Relaxed surfaces of Ga10Si2O19 (Cmc21)

Miller indices refer to the conventional cell with roughly a = 6.2 Å, b = 31.2 Å, c = 7.9 Å. A slab's termination, or an adsorbate's site, needn't be the most stable one. Unless it was free, the lattice is the bulk crystal's, which may come from another functional.

A (010) slab (40 Ga, 76 O and 8 Si atoms), relaxed in r2SCAN with the first 50 atoms held:
124
Lattice="6.1185 0 0 0 15.5895 0 0 0 29.2853" pbc="T T F"
O 0 1.966 11.434
O 0 9.761 11.434
Ga 1.564 6.297 11.548
Ga 4.554 6.297 11.548
Ga 1.564 14.092 11.548
Ga 4.554 14.092 11.548
O 0 5.194 12.311
O 0 12.989 12.311
O 3.059 5.551 12.54
O 3.059 13.346 12.54
O 1.717 0.116 12.748
O 4.401 0.116 12.748
O 1.717 7.911 12.748
O 4.401 7.911 12.748
Ga 0 0.854 13.123
Ga 0 8.648 13.123
Si 3.059 0.352 13.695
Si 3.059 8.147 13.695
Ga 0 5.147 14.23
Ga 0 12.941 14.23
O 3.059 1.82 14.347
Ga 3.059 5.167 14.313
O 3.059 9.614 14.347
Ga 3.059 12.962 14.313
O 0 2.096 14.408
O 0 9.891 14.408
O 0 6.905 14.694
O 0 14.699 14.694
O 1.535 4.334 14.776
O 4.584 4.334 14.776
O 1.535 12.129 14.776
O 4.584 12.129 14.776
O 3.059 6.974 14.892
O 3.059 14.769 14.892
Ga 1.481 2.575 15.622
Ga 4.637 2.575 15.622
Ga 1.481 10.37 15.622
Ga 4.637 10.37 15.622
Ga 0 7.616 16.403
Ga 0 15.411 16.403
O 1.499 0.858 16.456
O 4.62 0.858 16.456
O 1.499 8.653 16.456
O 4.62 8.653 16.456
Ga 3.059 0.009 16.656
O 3.059 3.013 16.651
Ga 3.059 7.804 16.656
O 3.059 10.808 16.651
O 0 3.053 16.768
O 0 10.848 16.768
O 0 9.965 6.727
O 3.059 8.94 7.221
O 3.059 1.185 7.352
O 0 2.889 7.433
Ga 1.5 9.926 7.773
Ga 4.618 9.926 7.773
Ga 1.638 2.328 7.894
Ga 4.481 2.328 7.894
O 3.059 5.882 8.076
O 3.059 13.784 8.23
O 3.059 11.136 8.429
O 3.059 3.425 8.518
Ga 3.059 7.638 8.624
Ga 3.059 15.497 8.854
O 1.416 8.527 9.168
O 4.703 8.527 9.168
O 0 10.507 9.183
O 1.34 1.061 9.263
O 4.778 1.061 9.263
Si 3.059 12.54 9.28
Si 3.059 4.928 9.393
Si 0 8.815 10.005
Si 0 0.886 10.148
O 1.66 12.57 10.246
O 4.458 12.57 10.246
O 1.578 4.599 10.255
O 4.541 4.599 10.255
O 3.059 6.603 10.364
O 3.059 14.931 10.598
Ga 0 11.602 10.675
O 0 15.001 10.795
Ga 0 3.854 10.944
O 0 7.249 10.853
O 1.56 5.068 18.002
O 4.559 5.068 18.002
Ga 3.059 11.825 18.111
O 1.53 12.793 18.063
O 4.589 12.793 18.063
Ga 0 4.108 18.232
Ga 3.059 3.991 18.253
O 0 7.387 18.306
Ga 0 11.825 18.25
O 3.059 14.909 18.314
O 0 15.144 18.292
O 3.059 7.496 18.445
Ga 1.548 14.228 19.347
Ga 4.571 14.228 19.347
Ga 1.58 6.367 19.476
Ga 4.539 6.367 19.476
Ga 0 1.075 19.597
Ga 0 8.794 19.602
O 0 2.894 19.697
O 0 10.62 19.659
O 3.059 10.745 19.714
O 3.059 2.969 19.838
Ga 3.059 8.862 19.853
O 0 5.603 20.164
O 3.059 5.572 20.224
O 0 13.356 20.201
O 1.498 0.281 20.321
O 4.621 0.281 20.321
O 3.059 13.294 20.34
O 1.499 8.16 20.436
O 4.619 8.16 20.436
Ga 3.059 1.174 20.652
Si 3.059 11.825 21.089
Ga 0 11.796 21.206
Ga 0 4.132 21.307
Si 3.059 3.613 21.516
O 1.679 11.563 21.869
O 4.44 11.563 21.869
O 1.632 4.21 21.997
O 4.487 4.21 21.997
O 3.059 2.09 22.161

A (010) slab (20 Ga, 38 O and 4 Si atoms), relaxed in r2SCAN:
62
Lattice="6.1185 0 0 0 7.7948 0 0 0 27.9655" pbc="T T F"
O 1.408 3.925 6.675
O 5.941 7.403 6.759
O 4.626 4.772 6.937
O 2.758 6.549 6.923
Ga 2.891 4.552 7.387
Ga 4.49 6.717 7.524
Ga 6.101 4.076 7.71
Ga 1.206 6.913 7.763
O 3.089 3.024 8.877
O 0.206 5.639 8.923
O 4.486 0.321 8.967
O 1.437 0.469 9.027
O 6.015 3.037 9.225
O 3.113 5.478 9.195
Ga 3.008 1.265 9.44
Ga 5.977 1.25 9.517
Si 3.103 4.155 10.082
Ga 0.044 4.732 10.546
O 1.752 4.009 11.033
O 4.42 4.049 11.073
O 3.068 1.648 11.219
O 6.087 1.268 11.425
Ga 1.567 2.403 12.201
Ga 4.568 2.413 12.22
O 0.03 5.872 12.207
O 0.022 3.363 12.935
Ga 6.115 7.723 12.918
O 1.589 0.865 13.432
O 3.064 2.782 13.426
O 4.525 0.863 13.458
Si 0.015 4.915 13.646
Si 3.052 1.017 14.264
O 1.478 4.762 14.478
O 4.66 4.761 14.453
O 0.003 6.679 14.484
Ga 3.071 3.826 14.992
O 3.045 7.261 14.976
O 3.037 1.974 15.704
Ga 1.5 6.301 15.71
Ga 4.617 6.31 15.69
O 3.099 5.165 16.485
O 6.117 5.546 16.692
O 4.766 0.152 16.838
O 1.315 0.111 16.877
Ga 3.023 0.835 17.365
Si 6.082 0.258 17.829
Ga 3.208 5.147 18.394
Ga 0.059 5.162 18.471
O 6.073 1.58 18.716
O 3.17 6.934 18.686
O 4.7 4.218 18.944
O 1.629 4.367 18.884
O 2.86 1.742 18.987
O 6.096 6.921 19.034
Ga 1.861 3.016 20.148
Ga 3.084 0.178 20.201
Ga 4.695 2.82 20.387
Ga 0.176 0.654 20.523
O 4.559 0.874 20.974
O 0.309 2.652 20.987
O 1.659 0.028 21.235
O 3.244 3.505 21.151

A (010) slab (20 Ga, 38 O and 4 Si atoms), relaxed in r2SCAN with the first 25 atoms held:
62
Lattice="6.1185 0 0 0 7.7948 0 0 0 29.0775" pbc="T T F"
O 0 1.966 11.434
Ga 1.564 6.297 11.548
Ga 4.554 6.297 11.548
O 0 5.194 12.311
O 3.059 5.551 12.54
O 1.717 0.116 12.748
O 4.401 0.116 12.748
Ga 0 0.854 13.123
Si 3.059 0.352 13.695
Ga 0 5.147 14.23
O 3.059 1.82 14.347
Ga 3.059 5.167 14.313
O 0 2.096 14.408
O 0 6.905 14.694
O 1.535 4.334 14.776
O 4.584 4.334 14.776
O 3.059 6.974 14.892
Ga 1.481 2.575 15.622
Ga 4.637 2.575 15.622
Ga 0 7.616 16.403
O 1.499 0.858 16.456
O 4.62 0.858 16.456
Ga 3.059 0.009 16.656
O 3.059 3.013 16.651
O 0 3.053 16.768
O 0 2.18 6.771
O 3.059 1.039 7.265
Ga 1.534 2.052 7.792
Ga 4.584 2.052 7.792
O 3.059 5.838 8.247
O 3.059 3.225 8.499
Ga 3.059 7.583 8.798
O 1.376 0.692 9.149
O 4.743 0.692 9.149
O 0 2.683 9.16
Si 3.059 4.652 9.325
Si 0 0.983 10.014
O 1.667 4.687 10.307
O 4.451 4.687 10.307
Ga 0 3.791 10.632
O 3.059 7.016 10.607
O 0 7.275 10.906
Ga 3.059 4.116 18.039
Ga 0 4.155 18.138
O 1.55 5.16 18.136
O 4.568 5.16 18.136
O 0 7.447 18.399
O 3.059 7.479 18.519
Ga 1.514 6.535 19.499
Ga 4.604 6.535 19.499
Ga 0 1.174 19.602
O 0 3.001 19.633
O 3.059 3.098 19.707
Ga 3.059 1.214 19.827
O 3.059 5.651 20.43
O 0 5.752 20.392
O 1.503 0.499 20.451
O 4.615 0.499 20.451
Si 3.059 4.133 21.103
Ga 0 4.093 21.22
O 1.682 3.852 21.883
O 4.437 3.852 21.883

A (021) slab (40 Ga, 76 O and 8 Si atoms), relaxed in r2SCAN with the first 51 atoms held:
124
Lattice="6.1185 0 0 -3.0592 17.2115 0 0 0 27.8392" pbc="T T F"
O 3.059 5.113 11.206
O 1.717 7.797 11.189
O 4.401 7.797 11.189
Ga 3.059 0.695 11.253
O 3.059 2.705 11.48
O 0 5.774 11.497
Ga 0 8.465 11.677
Ga 0 14.514 11.818
O 3.059 9.993 11.984
O 3.059 12.588 12.005
O 0 12.711 11.987
Ga -1.481 11.472 12.081
Ga 1.481 11.472 12.081
Ga 3.059 14.373 12.1
O 0 10.173 12.203
O 0 0.041 12.668
Ga 3.059 4.128 12.825
O -1.499 14.936 12.766
O 1.499 14.936 12.766
O 3.059 0.112 12.942
Si 0 5.773 13.202
O 1.456 4.969 13.448
O 4.662 4.969 13.448
O 0 7.463 13.434
Ga -1.481 16.458 13.92
Ga 1.481 16.458 13.92
O -1.535 11.515 14.032
O 1.535 11.515 14.032
O 3.059 3.384 14.755
O 3.059 15.739 14.776
O 0 15.652 14.865
Ga 0 11.396 15.003
Ga 3.059 11.48 14.984
O 1.524 0.797 15.104
O 4.594 0.797 15.104
O 0 3.341 15.177
O 0 5.821 15.218
Ga 1.495 4.564 15.393
Ga 4.623 4.564 15.393
Ga 0 7.709 15.378
Ga 0 1.587 15.638
Ga 3.059 1.651 15.582
O 3.059 5.666 15.923
O 0 9.707 15.915
O 3.059 10.073 16.129
Ga 0 14.452 16.221
O 3.059 12.813 16.333
Ga 3.059 14.763 16.274
O 1.603 7.716 16.424
O 4.515 7.716 16.424
O 0 12.606 16.36
O 4.602 7.958 7.047
O 1.512 7.958 7.051
O 0.044 11.61 7.678
O 3.143 12.072 7.678
Ga -1.326 12.694 7.719
Ga 3.058 7.919 7.889
O 3.077 0.05 8.003
Ga -0.003 7.904 7.954
O 0.004 2.371 8.114
O -1.431 14.531 8.13
O 1.521 14.6 8.129
O -3.004 17.131 8.144
Ga 1.524 1.116 8.514
Ga 4.642 1.102 8.505
Ga 3.063 15.308 8.585
Ga 0.001 4.112 8.728
Ga 0.09 15.496 8.675
O 3.072 2.285 8.932
O 0.001 6.085 8.955
O 3.061 6.527 9.163
Ga 2.995 11.165 9.214
Ga -0.001 10.75 9.289
O 3.055 9.259 9.372
O -0.007 8.937 9.529
O 1.588 4.169 9.601
O 4.538 4.171 9.609
Si 3.063 3.579 10.05
O -1.517 11.486 10.108
O 1.476 11.422 10.16
Ga 1.566 6.071 10.261
Ga 4.555 6.072 10.262
O 4.8 0.748 10.436
O 1.325 0.779 10.449
O 3.09 15.606 10.525
O -0.03 15.804 10.487
Si 3.059 8.754 10.941
Si -3.048 17.18 11.061
Si 3.059 7.065 16.866
Ga -1.548 9.54 17.223
Ga 1.547 9.541 17.223
O -1.501 15.041 17.172
O 1.5 15.027 17.166
O 3.114 1.721 17.429
O 4.734 4.148 17.35
O 1.379 4.158 17.38
O -0.001 1.801 17.584
Si 3.059 12.212 17.915
Si 0.009 3.425 17.956
O 3.059 8.799 18.172
O -1.687 11.33 18.175
O 1.684 11.332 18.177
Ga 3.03 4.506 18.267
O -0.001 9.079 18.324
O 3.047 6.371 18.398
Ga 2.971 0.675 18.913
O 3.061 13.486 18.949
Ga 1.484 14.844 19.014
Ga -1.486 14.862 19.023
Ga -0.004 11.752 19.07
Ga 0.055 0.606 19.289
O 0.017 16.053 19.266
O -0.006 13.578 19.354
O 3.037 15.952 19.378
O -0.074 3.598 19.555
Ga 3.054 7.904 19.767
O 1.584 1.145 19.952
O 4.536 1.167 19.979
O 3.071 3.957 19.986
Si -0.004 8.942 20.001
Ga 4.481 2.962 20.156
O -1.381 8.152 20.419
O 1.375 8.157 20.422
O -0.006 10.526 20.419

A (110) slab (40 Ga, 76 O and 8 Si atoms), relaxed in r2SCAN with the first 44 atoms held:
124
Lattice="7.7948 0 0 0 15.6473 0 0 0 25.6828" pbc="T T F"
O 1.654 4.793 10.797
O 4.334 12.748 10.818
Ga 2.575 13.568 11.035
O 2.813 6.943 11.225
O 0.858 14.389 11.182
Si 0.994 7.796 11.395
Ga 3.811 8.523 11.54
O 7.269 8.555 11.547
O 4.755 0.648 11.562
Ga 6.473 1.463 11.742
O 1.966 9.171 11.669
O 5.194 10.031 11.841
O 0.437 2.303 11.855
Ga 0.854 10.827 12
O 4.013 4.327 12.072
Ga 5.147 11.913 12.216
O 2.096 12.087 12.251
O 6.905 12.368 12.307
Ga 2.4 5.474 12.457
Ga 7.616 14.044 12.641
O 0.849 6.7 12.662
O 3.053 14.402 12.712
O 6.95 0.049 12.97
Ga 3.719 0.407 13.042
O 4.747 7.751 13.021
Ga 6.297 8.977 13.226
O 3.007 2.083 13.376
O 5.993 2.364 13.432
Ga 1.249 2.538 13.467
O 0.116 10.124 13.611
Ga 4.751 3.624 13.683
O 1.297 4.42 13.842
O 4.334 12.148 13.828
Ga 2.575 12.988 13.941
O 5.864 5.28 14.013
O 3.371 5.896 14.136
Ga 7.708 5.928 14.142
O 0.858 13.803 14.121
Si 4.892 6.655 14.287
O 4.755 0.062 14.501
O 6.71 7.508 14.457
Ga 6.473 0.884 14.647
O 0.437 1.703 14.865
O 5.551 9.658 14.886
O 1.692 2.695 6.619
O 4.006 4.222 6.55
Ga 3.383 2.667 7.149
O 4.923 8.923 7.135
Ga 0.591 3.808 7.52
O 6.5 3.652 7.582
Ga 6.29 10.083 7.569
O 7.676 11.296 7.561
O 4.104 13.304 7.713
Ga 5.101 4.877 7.768
O 0.905 5.57 7.984
O 1.016 14.974 7.96
O 5.787 6.562 8.066
O 4.546 1.635 8.23
O 3.222 7.074 8.213
Ga 2.506 13.983 8.173
Si 4.619 7.835 8.299
Ga 7.59 7.009 8.414
O 7.202 8.78 8.547
Ga 6.411 2.21 8.838
O 0.471 2.651 8.997
Si 0.21 11.947 9.02
O 5.441 10.843 9.051
Ga 5.042 12.649 9.106
O 1.705 12.563 9.229
O 6.894 13.196 9.247
O 4.051 4.754 9.398
Ga 2.357 6.033 9.471
Ga 0.07 14.861 9.513
O 3.09 14.916 9.737
O 6.668 0.619 9.819
Ga 4.033 0.769 9.881
O 0.813 7.147 9.923
O 4.827 8.344 9.878
Ga 6.335 9.579 10.208
O 3.121 2.465 10.323
O 0.063 10.844 10.276
Ga 1.335 3.036 10.496
O 5.728 3.011 10.478
Si 4.242 3.661 10.595
Si 0.344 10.79 15.087
O 1.83 11.44 15.205
Ga 5.232 11.415 15.186
O 3.96 3.607 15.407
O 7.018 11.986 15.36
Ga 2.438 4.872 15.475
O 0.93 6.107 15.804
O 4.711 7.304 15.759
Ga 0.136 13.682 15.802
O 2.771 13.832 15.864
O 6.988 15.182 15.946
Ga 6.254 8.418 16.212
Ga 3.968 15.238 16.17
O 0.154 9.697 16.285
O 2.997 1.255 16.436
O 5.602 1.888 16.454
Ga 1.145 1.802 16.577
O 1.544 3.608 16.632
Si 4.107 2.504 16.662
O 4.368 11.8 16.685
Ga 2.513 12.241 16.845
O 3.305 5.671 17.136
Ga 3.693 7.442 17.269
Si 0.722 6.616 17.384
Ga 6.403 0.468 17.51
O 7.12 7.377 17.47
O 0.648 12.816 17.452
O 1.89 7.889 17.617
O 4.803 8.881 17.698
O 4.914 15.124 17.723
Ga 1.204 9.574 17.915
O 0.207 1.147 17.97
O 3.778 3.155 18.122
Ga 2.393 4.368 18.114
O 2.603 10.799 18.101
Ga 4.488 10.643 18.163
O 1.025 5.528 18.548
Ga 7.28 11.784 18.534
O 0.109 10.229 19.133
O 5.59 11.756 19.064

A (001) slab (40 Ga, 76 O and 8 Si atoms), relaxed in r2SCAN with the first 79 atoms held:
124
Lattice="6.1185 0 0 -3.0592 15.3453 0 0 0 32.1459" pbc="T T F"
O 1.561 0.972 11.289
O 4.558 0.972 11.289
Ga 3.059 4.305 11.284
O -1.603 8.223 11.28
O 1.603 8.223 11.28
Si 3.059 7.396 11.425
O 0 10.229 11.728
Ga 0 12.148 11.68
Ga 3.059 12.231 11.701
O 3.059 10.458 12.085
O 0 3.081 12.25
O 3.059 5.994 12.397
O 3.059 3.02 12.527
Ga -1.564 9.465 12.83
Ga 1.564 9.465 12.83
Ga 1.578 1.806 13.006
Ga 4.541 1.806 13.006
O 3.059 8.265 13.244
O 0 0.777 13.444
O 0 12.612 13.438
O 3.059 0.66 13.484
O 3.059 12.809 13.507
O 0 8.723 13.802
Ga 0 14.32 14.15
Ga 3.059 6.654 14.241
Ga 3.059 14.574 14.337
O -1.717 10.666 14.444
O 1.717 10.666 14.444
Si 3.059 11.612 14.681
O 1.524 2.652 14.765
O 4.594 2.652 14.765
O 1.456 7.122 15.177
O 4.662 7.122 15.177
Ga 0 11.04 15.182
O -1.499 14.374 15.186
O 1.499 14.374 15.186
Si 0 7.95 15.322
Ga 0 3.114 15.598
Ga 3.059 3.197 15.577
O 3.059 5.117 15.625
O 0 4.887 15.982
O 3.059 12.264 16.148
O 0 9.351 16.295
O 0 12.325 16.424
Ga 1.495 5.88 16.728
Ga 4.623 5.88 16.728
Ga -1.481 13.539 16.904
Ga 1.481 13.539 16.904
O 0 7.08 17.141
O 3.059 2.733 17.335
O 3.059 14.568 17.341
O 0 2.536 17.405
O 0 14.685 17.381
O 3.059 6.622 17.699
Ga 3.059 1.025 18.047
Ga 0 8.691 18.139
Ga 0 0.771 18.235
O 1.342 4.68 18.342
O 4.776 4.68 18.342
Si 0 3.733 18.578
O -1.535 12.693 18.662
O 1.535 12.693 18.662
O 1.561 0.972 19.084
O 4.558 0.972 19.084
Ga 3.059 4.305 19.079
O -1.603 8.223 19.075
O 1.603 8.223 19.075
Si 3.059 7.396 19.22
O 0 10.229 19.522
Ga 0 12.148 19.475
Ga 3.059 12.231 19.496
O 3.059 10.458 19.879
O 0 3.081 20.045
O 3.059 5.994 20.192
O 3.059 3.02 20.322
Ga -1.564 9.465 20.625
Ga 1.564 9.465 20.625
Ga 1.578 1.806 20.801
Ga 4.541 1.806 20.801
O 1.559 2.698 7.084
O 4.559 2.698 7.084
Ga 0 3.245 7.678
Ga 3.059 3.39 7.723
O 3.059 5.273 8.005
O 0 5.076 8.141
Ga 1.499 5.941 8.968
Ga 4.619 5.941 8.968
O 0 7.279 9.19
O 0 2.713 9.636
O 3.059 3.056 9.654
O 3.059 6.772 9.877
Ga 0 0.948 10.333
Ga 3.059 1.504 10.479
Ga 0 8.565 10.51
O 1.315 4.833 10.633
O 4.804 4.833 10.633
Si 0 3.862 10.835
O -1.528 12.711 10.906
O 1.528 12.711 10.906
O 3.059 8.288 21.034
O 0 12.973 21.074
O 0 8.506 21.332
O 3.059 12.832 21.342
O 0 0.947 21.513
O 3.059 0.861 21.555
Ga 3.059 6.751 22.065
O -1.663 10.62 22.19
O 1.663 10.62 22.19
Ga 0 14.378 22.172
Si 3.059 11.518 22.428
Ga 3.059 14.541 22.352
O 1.373 6.691 22.742
O 4.746 6.691 22.742
Si 0 7.594 22.742
O -1.499 14.429 23.242
O 1.499 14.429 23.242
Ga 0 10.517 23.312
O 0 8.788 23.856
O 3.059 12.107 23.899
O 0 12.048 24.243
Ga -1.498 13.318 24.883
Ga 1.498 13.318 24.883
O 3.059 13.743 25.751
O 0 13.971 25.754
